Relaxed surfaces of Zr5B8Pb2 (P-6m2)

Miller indices refer to the conventional cell with roughly a = 3.2 Å, c = 22.5 Å. A slab's termination, or an adsorbate's site, needn't be the most stable one. Unless it was free, the lattice is the bulk crystal's, which may come from another functional.

A (0001) slab (8 B, 2 Pb and 5 Zr atoms), relaxed in r2SCAN:
15
Lattice="3.208 0 0 -1.604 2.7782 0 0 0 34.248" pbc="T T F"
Pb 0 1.852 7.404
Zr 0 0 10.142
B 1.604 0.926 11.823
B 0 1.852 11.831
Zr 0 0 13.593
B 1.604 0.926 15.36
B 0 1.852 15.361
Zr 0 0 17.124
B 1.604 0.926 18.888
B 0 1.852 18.886
Zr 0 0 20.655
B 1.604 0.926 22.425
B 0 1.852 22.417
Zr 0 0 24.106
Pb 0 1.852 26.844

A (11-20) slab (56 B, 14 Pb and 35 Zr atoms), relaxed in r2SCAN:
105
Lattice="5.5564 0 0 0 22.5371 0 0 0 24.6241" pbc="T T F"
Pb 1.839 9.624 7.148
Pb 1.839 12.913 7.148
Zr 0.018 6.711 7.373
Zr 0.018 15.826 7.373
Zr 5.552 0 7.504
Zr 0.001 3.49 7.515
Zr 0.001 19.048 7.515
B 1.887 5.26 7.61
B 3.672 5.28 7.596
B 1.887 17.277 7.61
B 3.672 17.257 7.596
B 1.919 1.759 7.66
B 3.639 1.761 7.66
B 1.919 20.778 7.66
B 3.639 20.776 7.66
Pb 4.693 9.51 8.663
Pb 4.693 13.027 8.663
Zr 2.777 6.985 9.03
Zr 2.777 15.552 9.03
Zr 2.777 0 9.133
B 0.911 1.752 9.123
B 4.643 1.752 9.124
Zr 2.777 3.537 9.115
B 0.915 5.279 9.125
B 4.637 5.27 9.117
B 0.915 17.259 9.125
B 4.637 17.267 9.117
Zr 2.777 19 9.115
B 0.911 20.785 9.123
B 4.643 20.785 9.124
Pb 1.854 9.671 10.473
Pb 1.854 12.866 10.473
Zr 5.554 0 10.727
B 1.842 1.77 10.734
B 3.708 1.771 10.735
Zr 5.552 3.548 10.73
B 1.841 5.343 10.716
B 3.699 5.353 10.716
Zr 5.546 7.013 10.677
Zr 5.546 15.524 10.677
B 1.841 17.194 10.716
B 3.699 17.184 10.716
Zr 5.552 18.989 10.73
B 1.842 20.767 10.734
B 3.708 20.766 10.735
Zr 2.775 0 12.312
B 0.927 1.769 12.312
B 4.622 1.769 12.312
Zr 2.772 3.569 12.312
B 4.617 5.346 12.312
B 0.919 5.354 12.312
Zr 2.751 7.073 12.312
Pb 4.652 9.661 12.312
Pb 4.652 12.877 12.312
Zr 2.751 15.464 12.312
B 0.919 17.184 12.312
B 4.617 17.191 12.312
Zr 2.772 18.968 12.312
B 0.927 20.768 12.312
B 4.622 20.769 12.312
Zr 5.554 0 13.897
B 1.842 1.77 13.89
B 3.708 1.771 13.889
Zr 5.552 3.548 13.894
B 1.841 5.343 13.908
B 3.699 5.353 13.908
Zr 5.546 7.013 13.947
Zr 5.546 15.524 13.947
B 1.841 17.194 13.908
B 3.699 17.184 13.908
Zr 5.552 18.989 13.894
B 1.842 20.767 13.89
B 3.708 20.766 13.889
Pb 1.854 9.671 14.151
Pb 1.854 12.866 14.151
Zr 2.777 0 15.491
B 0.911 1.752 15.501
B 4.643 1.752 15.5
Zr 2.777 3.537 15.509
B 0.915 5.279 15.499
B 4.637 5.27 15.507
B 0.915 17.259 15.499
B 4.637 17.267 15.507
Zr 2.777 19 15.509
B 0.911 20.785 15.501
B 4.643 20.785 15.5
Zr 2.777 6.985 15.594
Zr 2.777 15.552 15.594
Pb 4.693 9.51 15.961
Pb 4.693 13.027 15.961
B 1.919 1.759 16.964
B 3.639 1.761 16.964
B 1.887 5.26 17.014
B 3.672 5.28 17.028
B 1.887 17.277 17.014
B 3.672 17.257 17.028
B 1.919 20.778 16.964
B 3.639 20.776 16.964
Zr 5.552 0 17.12
Zr 0.001 3.49 17.109
Zr 0.001 19.048 17.109
Zr 0.018 6.711 17.251
Zr 0.018 15.826 17.251
Pb 1.839 9.624 17.476
Pb 1.839 12.913 17.476

A (10-12) slab (32 B, 8 Pb and 20 Zr atoms), relaxed in r2SCAN with the first 25 atoms held:
60
Lattice="3.208 0 0 0 23.212 0 0 0 27.6129" pbc="T T F"
Zr 0 2.1 11.573
Zr 1.604 14.429 11.752
B 1.604 0.164 12.05
Pb 0 11.651 12.021
B 0 19.723 12.103
Zr 0 5.458 12.401
Zr 1.604 17.787 12.579
B 1.604 3.591 12.895
B 0 23.154 12.949
B 0 15.852 13.056
Zr 1.604 21.217 13.425
B 0 3.374 13.795
Pb 1.604 7.792 13.931
B 0 19.28 13.901
B 1.604 15.626 13.954
Zr 1.604 1.435 14.271
Zr 0 13.764 14.449
Pb 1.604 10.986 14.718
B 0 22.711 14.747
B 1.604 19.058 14.8
Zr 1.604 4.792 15.099
Zr 0 17.122 15.277
B 0 2.926 15.592
B 1.604 22.489 15.646
B 1.604 15.187 15.754
B 1.604 4.751 7.87
Zr 1.604 22.419 8.154
B 0 4.656 8.362
B 0 20.702 8.659
Zr 1.604 2.689 8.92
B 0 0.759 9.396
B 1.604 20.364 9.383
Zr 1.604 6.104 9.719
Zr 0 18.444 9.923
B 0 4.242 10.201
B 1.604 0.548 10.257
B 1.604 16.595 10.471
Zr 0 21.871 10.796
Pb 0 8.532 10.959
B 1.604 4.022 11.086
B 0 16.261 11.176
B 1.604 19.92 11.211
Zr 0 20.499 16.133
B 1.604 2.731 16.446
B 1.604 18.583 16.64
B 0 14.97 16.652
Zr 0 0.822 16.908
Pb 0 7.055 16.94
Zr 1.604 13.062 17.124
B 0 18.276 17.394
B 1.604 22.074 17.496
Zr 0 4.033 17.788
Zr 1.604 16.503 17.949
Pb 0 10.335 17.962
B 0 21.944 17.979
B 0 14.561 18.417
B 1.604 14.256 19.176
Pb 1.604 6.076 19.751
Zr 0 12.8 20.014
Pb 1.604 9.99 20.857

A (10-13) slab (32 B, 8 Pb and 20 Zr atoms), relaxed in r2SCAN with the first 27 atoms held:
60
Lattice="3.208 0 0 1.604 24.0289 0 0 0 28.1094" pbc="T T F"
B 1.604 15.848 11.642
Zr 3.208 4.63 12.43
B 1.604 23.117 12.356
B 3.208 15.523 12.51
Zr 3.208 21.138 12.611
B 1.604 2.72 12.711
Pb 3.208 10.827 12.747
Zr 1.604 13.617 12.792
B 1.604 19.16 12.867
B 3.208 2.403 13.582
B 3.208 18.838 13.735
Zr 1.604 0.423 13.837
Zr 1.604 16.861 13.992
B 1.604 22.474 14.093
Pb 1.604 6.778 14.212
B 3.208 14.885 14.248
Zr 1.604 3.666 15.036
B 3.208 22.153 14.961
B 1.604 14.559 15.115
Zr 1.604 20.174 15.217
B 3.208 1.756 15.317
Pb 1.604 9.863 15.353
Zr 3.208 12.654 15.398
B 3.208 18.196 15.473
B 1.604 1.439 16.187
B 1.604 17.874 16.341
Zr 1.604 23.488 16.442
B 1.604 4.402 7.859
B 3.208 4.248 8.322
Zr 1.604 2.185 8.66
B 3.208 0.381 9.06
B 3.208 24.024 9.744
Zr 1.604 5.554 9.843
Zr 1.604 22.044 10.022
B 3.208 3.632 10.109
B 3.208 20.217 10.398
B 1.604 3.329 10.972
B 1.604 19.79 11.084
Zr 3.208 1.371 11.29
Pb 3.208 7.834 11.347
Zr 3.208 17.785 11.406
B 3.208 23.405 11.49
Zr 3.208 15.898 16.539
B 3.208 21.508 16.746
B 1.604 13.938 16.865
Pb 3.208 5.7 17.13
B 1.604 21.09 17.441
Zr 3.208 2.596 17.638
B 3.208 13.621 17.72
Zr 3.208 19.239 17.799
Zr 1.604 11.677 17.99
B 1.604 17.244 18.101
Pb 3.208 8.874 18.52
B 3.208 16.826 18.786
Zr 1.604 15.017 19.169
B 3.208 13.035 19.427
Pb 1.604 4.42 19.821
B 1.604 12.656 20.154
Zr 3.208 11.121 20.839
Pb 1.604 8.242 21.37

A (11-23) slab (56 B, 14 Pb and 35 Zr atoms), relaxed in r2SCAN with the first 47 atoms held:
105
Lattice="5.5564 0 0 2.7782 23.0451 0 0 0 28.4311" pbc="T T F"
Zr 5.556 2.115 11.816
Zr 5.556 17.916 11.909
B 1.852 3.841 12.184
B 3.704 3.845 12.185
Pb 4.63 11.624 12.206
B 3.704 19.642 12.278
B 7.409 19.643 12.278
Zr 5.556 5.497 12.538
Zr 5.556 21.37 12.647
Zr 2.778 14.199 12.756
B 0.926 0.053 13.016
B 4.63 0.053 13.016
Pb 1.852 8.072 13.088
B 4.63 15.855 13.109
B 6.483 15.851 13.109
Zr 2.778 1.78 13.385
Zr 2.778 17.581 13.478
B 0.926 3.51 13.754
B 4.63 3.506 13.753
Pb 1.852 11.289 13.775
B 4.63 19.308 13.847
B 6.483 19.307 13.847
Zr 2.778 5.162 14.107
Zr 2.778 21.036 14.216
Zr 5.556 13.864 14.324
B 4.63 22.763 14.584
B 6.483 22.764 14.585
Pb 4.63 7.737 14.656
B 3.704 15.516 14.677
B 7.409 15.52 14.678
Zr 5.556 1.445 14.953
Zr 5.556 17.246 15.046
B 1.852 3.171 15.322
B 3.704 3.175 15.323
Pb 4.63 10.954 15.343
B 3.704 18.972 15.415
B 7.409 18.973 15.415
Zr 5.556 4.827 15.675
Zr 5.556 20.701 15.784
Zr 2.778 13.529 15.893
Pb 1.852 7.402 16.225
B 4.63 15.185 16.247
B 6.483 15.181 16.246
B 3.704 22.429 16.153
B 7.409 22.428 16.153
Zr 2.778 1.11 16.522
Zr 2.778 16.911 16.615
Pb 1.903 12.94 7.112
Zr 5.589 15.63 7.935
B 3.667 16.934 8.49
B 7.448 16.948 8.511
Pb 4.759 12.703 8.6
Zr 5.566 18.691 8.78
B 3.643 20.316 9.277
B 7.471 20.322 9.278
Zr 2.764 14.964 9.544
Zr 5.559 22.066 9.495
B 0.865 0.706 10.013
B 4.696 0.705 10.014
B 4.64 16.601 9.976
B 6.472 16.595 9.984
Zr 2.782 2.434 10.244
Pb 1.876 11.907 10.295
Zr 2.781 18.29 10.345
B 0.888 4.179 10.717
B 4.669 4.163 10.72
B 4.645 20.017 10.718
B 6.471 20.018 10.72
Zr 2.788 5.634 10.844
Zr 5.562 14.571 11.148
Zr 2.78 21.721 11.088
B 1.868 0.381 11.443
B 3.691 0.381 11.444
Pb 4.482 8.43 11.444
B 3.705 16.182 11.53
B 7.406 16.197 11.541
B 0.927 2.844 16.901
B 4.627 2.829 16.89
Pb 1.704 10.596 16.987
B 4.647 18.645 16.988
B 6.469 18.645 16.987
Zr 2.784 4.455 17.283
Zr 2.78 20.35 17.343
Zr 5.567 13.391 17.587
B 3.666 14.846 17.714
B 1.89 14.862 17.711
B 4.645 22.054 17.714
B 6.471 22.053 17.711
Zr 5.559 0.736 18.086
Pb 4.655 7.119 18.136
Zr 5.56 16.592 18.187
B 3.694 2.431 18.447
B 3.644 18.32 18.418
B 7.474 18.321 18.417
B 1.862 2.424 18.455
Zr 5.543 4.062 18.887
Zr 5.559 20.005 18.936
B 7.471 21.749 19.153
B 3.643 21.755 19.154
Zr 2.787 0.335 19.651
Pb 1.981 6.323 19.831
B 0.889 2.092 19.941
B 4.67 2.078 19.92
Zr 2.81 3.396 20.496
Pb 4.681 6.086 21.319

A (11-21) slab (56 B, 14 Pb and 35 Zr atoms), relaxed in r2SCAN:
105
Lattice="5.5564 0 0 2.7782 22.5941 0 0 0 25.9662" pbc="T T F"
Pb 1.838 13.153 7.113
Zr 5.591 15.855 7.544
B 3.67 17.263 7.886
B 7.445 17.28 7.895
Zr 5.565 19.036 7.935
B 3.639 20.742 8.216
B 7.475 20.745 8.211
Zr 5.561 22.508 8.19
B 0.864 1.655 8.478
B 4.698 1.653 8.476
Zr 2.784 3.382 8.463
Pb 4.652 12.885 8.546
Zr 2.807 6.596 8.557
Pb 4.591 9.528 8.557
B 4.67 5.14 8.689
B 0.896 5.162 8.68
Zr 2.78 15.45 9.18
B 4.641 17.136 9.4
B 6.474 17.13 9.41
Zr 2.781 18.868 9.534
B 4.646 20.64 9.673
B 6.47 20.64 9.674
Zr 2.78 22.386 9.812
B 1.869 1.532 9.937
B 3.692 1.533 9.938
Pb 1.904 9.283 10.035
Zr 5.559 3.311 10.064
B 1.863 5.038 10.195
B 3.696 5.045 10.203
Zr 5.556 6.748 10.238
Pb 1.828 12.604 10.396
Zr 5.55 15.267 10.818
B 3.702 16.928 10.99
B 7.399 16.942 10.992
Zr 5.554 18.726 11.142
B 3.712 20.496 11.279
B 7.402 20.497 11.278
Zr 5.557 22.261 11.404
B 0.934 1.428 11.545
B 4.624 1.428 11.544
Zr 2.777 3.201 11.674
B 0.922 5.001 11.798
B 4.621 4.99 11.797
Zr 2.766 6.659 11.882
Pb 4.605 9.322 11.875
Pb 4.652 12.519 12.224
Zr 2.754 15.093 12.443
B 4.621 16.81 12.579
B 6.476 16.802 12.578
Zr 2.776 18.584 12.714
B 6.488 20.376 12.85
B 4.626 20.377 12.85
Zr 2.779 22.139 12.983
B 1.847 1.306 13.116
B 3.709 1.307 13.117
Zr 5.554 3.099 13.252
B 1.843 4.873 13.388
B 3.697 4.881 13.388
Zr 5.533 6.59 13.523
Pb 1.874 9.164 13.743
Pb 1.827 12.362 14.092
Zr 5.544 15.025 14.084
B 3.7 16.683 14.168
B 7.4 16.693 14.169
Zr 5.555 18.482 14.292
B 3.712 20.255 14.421
B 7.402 20.256 14.422
Zr 5.557 22.017 14.562
B 0.934 1.187 14.687
B 4.623 1.186 14.689
Zr 2.776 2.957 14.824
B 4.621 4.741 14.974
B 0.924 4.755 14.977
Zr 2.772 6.416 15.148
Pb 4.607 9.079 15.571
Zr 2.778 14.935 15.728
B 4.642 16.645 15.771
B 6.474 16.638 15.763
Pb 4.682 12.4 15.931
Zr 2.78 18.372 15.902
B 4.647 20.151 16.029
B 6.47 20.15 16.029
Zr 2.78 21.891 16.154
B 1.868 1.043 16.293
B 3.692 1.043 16.292
Zr 5.56 2.815 16.433
B 1.863 4.548 16.566
B 3.696 4.553 16.557
Zr 5.558 6.233 16.787
B 3.674 16.521 17.286
B 7.448 16.543 17.277
Pb 1.874 8.798 17.421
Pb 1.812 12.155 17.409
Zr 5.585 15.087 17.409
Zr 5.562 18.301 17.503
B 3.642 20.029 17.488
B 7.476 20.03 17.49
B 0.861 0.942 17.75
B 4.697 0.938 17.755
Zr 5.561 21.769 17.777
Zr 2.787 2.647 18.031
B 0.892 4.42 18.08
B 4.667 4.403 18.071
Zr 2.813 5.828 18.422
Pb 4.616 8.53 18.853

A (11-22) slab (56 B, 14 Pb and 35 Zr atoms), relaxed in r2SCAN with the first 41 atoms held:
105
Lattice="5.5564 0 0 0 22.7643 0 0 0 27.2405" pbc="T T F"
Zr 2.778 6.243 11.429
Zr 0 18.363 11.534
Pb 4.63 8.85 11.8
B 1.852 20.111 11.783
B 3.704 20.111 11.783
Zr 0 21.86 12.032
B 1.852 0.845 12.281
B 3.704 0.845 12.281
Pb 4.63 12.106 12.264
Zr 0 2.593 12.53
Zr 2.778 14.713 12.635
B 1.852 4.34 12.779
B 3.704 4.345 12.779
B 0.926 16.385 12.873
B 4.63 16.39 12.874
Zr 0 6.017 13.017
Zr 2.778 18.137 13.122
Pb 1.852 8.624 13.388
B 0.926 19.885 13.371
B 4.63 19.885 13.371
Zr 2.778 21.634 13.62
B 0.926 0.619 13.869
B 4.63 0.619 13.869
Pb 1.852 11.88 13.852
Zr 2.778 2.367 14.118
Zr 0 14.487 14.223
B 0.926 4.118 14.367
B 4.63 4.114 14.367
B 1.852 16.164 14.462
B 3.704 16.159 14.461
Zr 2.778 5.791 14.605
Zr 0 17.91 14.71
Pb 4.63 8.398 14.976
B 1.852 19.659 14.959
B 3.704 19.659 14.959
Zr 0 21.408 15.208
Pb 4.63 11.654 15.44
B 1.852 0.393 15.457
B 3.704 0.393 15.457
Zr 0 2.141 15.706
Zr 2.778 14.261 15.811
Pb 1.91 12.965 7.067
Zr 0.038 15.795 7.738
B 1.894 17.149 8.216
B 3.667 17.125 8.19
Zr 0.008 18.911 8.361
Pb 4.761 12.942 8.547
B 1.917 20.573 8.744
B 3.644 20.568 8.744
Zr 0.002 22.331 8.839
B 1.92 1.283 9.241
B 3.644 1.285 9.239
Zr 0.007 3.028 9.354
Zr 2.768 15.232 9.377
B 1.886 4.783 9.717
B 3.672 4.803 9.712
Zr 0.017 6.258 9.745
B 0.918 16.902 9.71
B 4.641 16.908 9.7
Zr 2.782 18.62 9.95
Pb 1.724 9.059 10.127
B 0.915 20.374 10.203
B 4.646 20.373 10.201
Pb 1.843 12.272 10.302
Zr 2.781 22.1 10.451
B 0.913 1.062 10.689
B 4.647 1.063 10.689
Zr 2.781 2.829 10.929
Zr 5.552 14.962 11.013
B 0.919 4.54 11.21
B 4.641 4.537 11.204
B 1.846 16.614 11.285
B 3.706 16.604 11.277
B 1.846 3.89 15.956
B 3.706 3.9 15.963
B 0.919 15.963 16.03
B 4.641 15.967 16.037
Zr 5.552 5.542 16.228
Zr 2.781 17.675 16.311
B 0.913 19.442 16.551
B 4.647 19.441 16.552
Zr 2.781 21.168 16.789
Pb 1.843 8.232 16.938
B 0.915 0.13 17.038
B 4.646 0.131 17.039
Pb 1.724 11.445 17.113
Zr 2.782 1.884 17.291
B 0.918 3.601 17.531
B 4.641 3.596 17.54
Zr 0.017 14.246 17.495
B 1.886 15.721 17.524
B 3.672 15.701 17.528
Zr 2.768 5.271 17.864
Zr 0.007 17.476 17.886
B 1.92 19.221 18
B 3.644 19.219 18.002
Zr 0.002 20.937 18.401
B 1.917 22.695 18.497
B 3.644 22.7 18.496
Pb 4.761 7.562 18.694
Zr 0.008 1.593 18.88
B 1.894 3.355 19.024
B 3.667 3.379 19.05
Zr 0.038 4.709 19.503
Pb 1.91 7.538 20.173

A (11-23) slab (56 B, 14 Pb and 35 Zr atoms), relaxed in r2SCAN:
105
Lattice="5.5564 0 0 2.7782 23.0451 0 0 0 25.8873" pbc="T T F"
Pb 4.652 12.679 7.34
Zr 5.561 18.763 7.597
Zr 5.594 5.853 8.011
B 3.665 20.291 7.989
B 7.449 20.289 7.987
B 1.979 4.577 8.09
B 3.596 4.591 8.087
Zr 2.815 15.215 8.235
Zr 5.561 22.082 8.252
Pb 1.862 8.871 8.362
Pb 1.874 12.205 8.741
B 4.664 16.704 8.749
B 6.454 16.697 8.737
B 0.857 0.727 8.784
B 4.696 0.724 8.777
Zr 2.781 2.44 8.992
Zr 2.779 18.314 9.109
B 0.934 4.221 9.467
B 4.628 4.214 9.453
B 4.643 20.032 9.474
B 6.472 20.03 9.476
Zr 5.56 14.659 9.727
Zr 2.785 5.951 9.83
Pb 4.779 8.353 9.794
Zr 2.778 21.719 9.801
B 1.859 0.4 10.211
B 3.695 0.403 10.213
B 3.704 16.258 10.238
B 7.412 16.262 10.229
Pb 4.628 11.649 10.535
Zr 5.555 2.146 10.589
Zr 5.558 17.965 10.664
B 1.853 3.89 10.994
B 3.693 3.901 10.996
B 3.708 19.666 11.035
B 7.404 19.667 11.035
Zr 2.773 14.227 11.331
Zr 5.543 5.534 11.351
Zr 5.556 21.384 11.395
Pb 1.82 8.207 11.727
B 0.93 0.057 11.772
B 4.624 0.056 11.77
B 6.476 15.841 11.777
B 4.624 15.851 11.78
Zr 2.774 1.81 12.148
Zr 2.775 17.576 12.197
Pb 1.89 11.324 12.341
B 4.621 3.549 12.555
B 0.918 3.555 12.56
B 4.624 19.318 12.581
B 6.486 19.318 12.581
Zr 5.53 13.801 12.907
Zr 2.777 21.036 12.944
Zr 2.752 5.225 12.98
B 3.697 15.471 13.328
B 7.399 15.477 13.332
B 4.624 22.753 13.307
B 6.486 22.753 13.306
Pb 4.668 7.702 13.546
Zr 5.553 1.45 13.69
Zr 5.552 17.216 13.74
B 1.846 3.175 14.108
B 3.698 3.185 14.11
B 3.708 18.969 14.116
B 7.402 18.97 14.117
Pb 4.598 10.819 14.161
Zr 2.765 13.492 14.536
Zr 5.556 20.687 14.492
Zr 5.551 4.799 14.556
B 4.631 15.136 14.893
B 6.471 15.125 14.892
B 3.708 22.405 14.852
B 7.404 22.404 14.852
Zr 2.779 1.061 15.223
Zr 2.777 16.88 15.298
Pb 1.85 7.377 15.352
B 0.926 2.768 15.65
B 4.634 2.764 15.658
B 4.637 18.626 15.676
B 6.473 18.623 15.674
Pb 2 10.673 16.093
Zr 5.563 13.075 16.057
Zr 2.778 20.352 16.086
Zr 2.782 4.367 16.161
B 1.849 14.811 16.434
B 3.712 14.804 16.421
B 4.643 22.039 16.413
B 6.472 22.041 16.411
Zr 5.558 0.712 16.778
Zr 5.559 16.586 16.895
B 1.886 2.322 17.139
Pb 4.652 6.821 17.146
B 3.636 18.298 17.103
B 7.474 18.302 17.11
B 3.676 2.329 17.151
Pb 4.64 10.155 17.525
Zr 5.561 19.989 17.635
Zr 5.593 3.811 17.652
B 4.757 14.449 17.797
B 6.374 14.434 17.8
Zr 2.816 13.173 17.876
B 3.665 21.78 17.898
B 7.449 21.782 17.9
Zr 2.782 0.263 18.291
Pb 1.874 6.347 18.547

A (10-11) slab (32 B, 8 Pb and 20 Zr atoms), relaxed in r2SCAN with the first 22 atoms held:
60
Lattice="3.208 0 0 1.604 22.7077 0 0 0 26.9612" pbc="T T F"
Zr 1.604 22.028 11.447
B 3.208 16.657 11.719
Zr 3.208 2.826 11.88
B 3.208 20.161 12.15
Zr 3.208 6.259 12.303
B 1.604 0.96 12.583
B 1.604 16.54 12.637
B 1.604 4.464 13.015
B 1.604 20.047 13.07
Zr 3.208 14.75 13.35
B 3.208 0.847 13.502
Pb 1.604 8.759 13.544
Zr 3.208 18.182 13.773
B 3.208 4.355 13.934
Pb 1.604 12.023 13.946
Zr 3.208 21.688 14.205
B 1.604 16.317 14.476
Zr 1.604 2.487 14.637
B 1.604 19.821 14.908
Zr 1.604 5.919 15.06
B 3.208 0.62 15.34
B 3.208 16.2 15.394
B 1.604 5.041 7.885
B 3.208 5 8.386
Zr 3.208 22.292 8.789
Zr 1.604 3.117 9.166
B 1.604 16.874 9.36
B 1.604 20.645 9.483
Zr 1.604 6.595 9.564
B 3.208 16.823 9.844
B 3.208 1.26 9.86
B 3.208 4.797 10.262
B 3.208 20.422 10.277
Pb 3.208 9.127 10.494
B 1.604 1.145 10.742
Zr 1.604 14.983 10.659
Pb 3.208 12.315 10.925
Zr 1.604 18.574 10.981
B 1.604 4.683 11.166
B 3.208 4.136 15.754
B 3.208 19.697 15.798
Zr 1.604 14.406 16.148
B 1.604 0.503 16.253
Zr 1.604 17.822 16.459
B 1.604 4.032 16.634
Pb 3.208 8.37 16.605
Zr 1.604 21.295 16.976
Pb 3.208 11.691 17.052
B 3.208 16.024 17.226
Zr 3.208 2.195 17.324
B 3.208 19.446 17.671
Zr 3.208 5.487 17.813
B 1.604 0.312 18.137
B 1.604 15.925 18.105
B 1.604 19.234 18.446
B 3.208 0.247 18.631
Zr 3.208 14.273 18.956
Zr 3.208 17.58 19.168
Pb 1.604 7.757 19.523
Pb 1.604 11.608 19.982
